Relaxed structures from a DFT study of a free-standing (0001) film of 4 cation layers cut from wurtzite (P63mc) AlN; 2×2 cell, with 3 × (F⁻ added on the positive face and H⁺ added on the negative face) per 33 Å² cell

They can include metastable forms, forms that only their symmetry keeps from distorting, and reference structures, such as a clean host or a free molecule. Many lattices were held, and may come from another functional. Learned potentials proposed many of the starting structures, and made any amorphous part.

A film (16 Al, 3 F, 3 H and 16 N atoms), relaxed in r2SCAN+rVV10:
38
Lattice="6.2034 0 0 3.1017 5.3723 0 0 0 24.8" pbc="T T F"
H 1.513 0.901 6.994
H 4.615 0.901 6.994
H 6.165 3.564 6.985
N 1.517 0.891 8.017
N 4.611 0.891 8.017
N 6.165 3.577 8.008
N 3.064 3.578 8.05
Al 6.165 1.786 8.611
Al 3.064 1.853 8.594
Al 4.562 4.44 8.584
Al 7.769 4.44 8.584
N 3.064 1.774 10.487
N 6.165 1.783 10.466
N 4.638 4.482 10.473
N 7.692 4.482 10.473
Al 3.064 3.594 11.042
Al 1.515 0.885 11.104
Al 4.612 0.885 11.104
Al 6.165 3.575 11.114
N 3.064 3.618 12.925
N 1.508 0.892 12.98
N 4.62 0.892 12.98
N 6.165 3.544 12.998
Al 3.064 1.831 13.504
Al 4.623 4.468 13.591
Al 7.708 4.468 13.591
Al 6.165 1.757 13.659
N 3.063 1.903 15.336
N 4.653 4.468 15.473
N 7.678 4.468 15.473
N 6.165 1.681 15.604
Al 1.669 0.867 16.048
Al 4.458 0.867 16.048
Al 3.064 3.638 16.042
Al 6.166 3.533 16.179
F 3.063 0.529 17.311
F 3.068 3.632 17.703
F 6.171 3.243 17.815

A film (16 Al, 3 F, 3 H and 16 N atoms), relaxed in r2SCAN+rVV10:
38
Lattice="6.2034 0 0 3.1017 5.3723 0 0 0 24.8" pbc="T T F"
H 1.538 0.908 7.009
H 4.663 0.903 7.007
H 6.206 3.568 7.009
N 1.55 0.897 8.032
N 4.65 0.896 8.03
N 6.203 3.583 8.032
N 3.099 3.582 8.053
Al 6.201 1.791 8.633
Al 3.101 1.858 8.6
Al 4.593 4.445 8.596
Al 7.811 4.446 8.6
N 3.104 1.776 10.491
N 6.201 1.791 10.49
N 4.666 4.487 10.485
N 7.74 4.489 10.491
Al 1.559 0.891 11.115
Al 4.643 0.892 11.127
Al 3.102 3.584 11.072
Al 6.202 3.594 11.115
N 1.549 0.898 12.985
N 4.654 0.898 13.015
N 3.101 3.584 12.964
N 6.203 3.581 12.985
Al 3.086 1.806 13.597
Al 6.219 1.801 13.606
Al 4.648 4.476 13.617
Al 7.757 4.459 13.597
N 3.096 1.798 15.487
N 6.207 1.793 15.494
N 4.65 4.477 15.471
N 7.753 4.472 15.487
Al 4.65 0.896 15.844
Al 1.551 0.878 16.153
Al 3.116 3.593 16.155
Al 6.185 3.592 16.153
F 1.571 0.891 17.791
F 3.095 3.594 17.793
F 6.197 3.577 17.792

A film (16 Al, 3 F, 3 H and 16 N atoms), relaxed in r2SCAN+rVV10:
38
Lattice="6.2034 0 0 3.1017 5.3723 0 0 0 24.8" pbc="T T F"
H 1.536 0.891 7.025
H 4.667 0.904 7.005
H 6.192 3.571 7.025
N 1.553 0.895 8.048
N 4.653 0.895 8.028
N 6.205 3.583 8.048
N 3.108 3.585 8.062
Al 6.199 1.788 8.641
Al 3.107 1.859 8.602
Al 4.598 4.445 8.622
Al 7.816 4.447 8.602
N 3.108 1.777 10.49
N 6.193 1.785 10.497
N 4.669 4.487 10.518
N 7.745 4.489 10.49
Al 1.563 0.909 11.117
Al 4.633 0.884 11.148
Al 3.094 3.577 11.084
Al 6.222 3.585 11.116
N 1.551 0.93 12.982
N 4.627 0.881 13.041
N 3.096 3.578 12.979
N 6.234 3.563 12.981
Al 4.67 4.487 13.48
Al 6.185 1.78 13.612
Al 3.089 1.812 13.677
Al 7.766 4.455 13.676
N 4.724 4.517 15.287
N 6.145 1.756 15.492
N 3.047 1.838 15.611
N 7.767 4.406 15.609
Al 1.468 0.834 16.019
Al 6.11 3.539 16.019
Al 3.285 3.689 16.162
Al 4.59 0.859 16.258
F 4.902 3.137 17.35
F 3.611 5.352 17.346
F 3.965 0.5 17.795

A film (16 Al, 3 F, 3 H and 16 N atoms), relaxed in r2SCAN+rVV10:
38
Lattice="6.2034 0 0 3.1017 5.3723 0 0 0 24.8" pbc="T T F"
H 4.668 0.883 6.994
H 3.096 3.582 6.985
H 6.219 3.58 7.001
N 1.553 0.893 8.037
N 4.659 0.894 8.017
N 3.108 3.576 8.008
N 6.207 3.578 8.024
Al 3.048 1.753 8.58
Al 6.266 1.754 8.592
Al 4.652 4.541 8.583
Al 7.764 4.474 8.614
N 3.121 1.791 10.468
N 6.196 1.798 10.486
N 4.648 4.458 10.472
N 7.769 4.473 10.47
Al 1.562 0.89 11.062
Al 4.652 0.899 11.104
Al 3.116 3.56 11.114
Al 6.2 3.589 11.086
N 6.212 3.617 12.948
N 1.562 0.89 12.959
N 4.656 0.888 12.98
N 3.107 3.545 12.999
Al 6.214 1.822 13.505
Al 4.647 4.473 13.592
Al 7.773 4.469 13.6
Al 3.105 1.753 13.65
N 6.213 1.898 15.336
N 4.62 4.468 15.473
N 7.8 4.467 15.479
N 3.109 1.678 15.599
Al 4.817 0.866 16.049
Al 6.209 3.634 16.04
Al 1.402 0.865 16.052
Al 3.109 3.53 16.18
F 6.213 0.529 17.314
F 6.199 3.618 17.702
F 3.102 3.235 17.815

A film (16 Al, 3 F, 3 H and 16 N atoms), relaxed in r2SCAN+rVV10:
38
Lattice="6.2034 0 0 3.1017 5.3723 0 0 0 24.8" pbc="T T F"
H 4.667 0.892 7.017
H 3.088 3.589 7.003
H 6.208 3.577 7.023
N 4.653 0.9 8.039
N 3.099 3.581 8.025
N 6.198 3.581 8.045
N 1.546 0.896 8.071
Al 3.043 1.761 8.602
Al 6.258 1.759 8.622
Al 4.644 4.541 8.607
Al 7.755 4.478 8.633
N 3.117 1.804 10.489
N 6.19 1.801 10.517
N 4.638 4.455 10.496
N 7.757 4.479 10.488
Al 1.565 0.889 11.071
Al 4.641 0.901 11.127
Al 3.097 3.571 11.147
Al 6.195 3.596 11.116
N 1.582 0.88 12.957
N 4.648 0.892 12.999
N 3.073 3.568 13.04
N 6.207 3.618 12.981
Al 6.229 1.801 13.478
Al 4.634 4.472 13.602
Al 3.106 1.77 13.674
Al 7.742 4.495 13.684
N 6.28 1.832 15.286
N 4.595 4.445 15.485
N 3.114 1.722 15.607
N 7.701 4.524 15.614
Al 1.46 0.853 16.021
Al 6.12 3.522 16.015
Al 4.836 1.004 16.156
Al 3.042 3.546 16.258
F 6.458 0.453 17.35
F 5.165 2.671 17.343
F 2.427 3.187 17.797
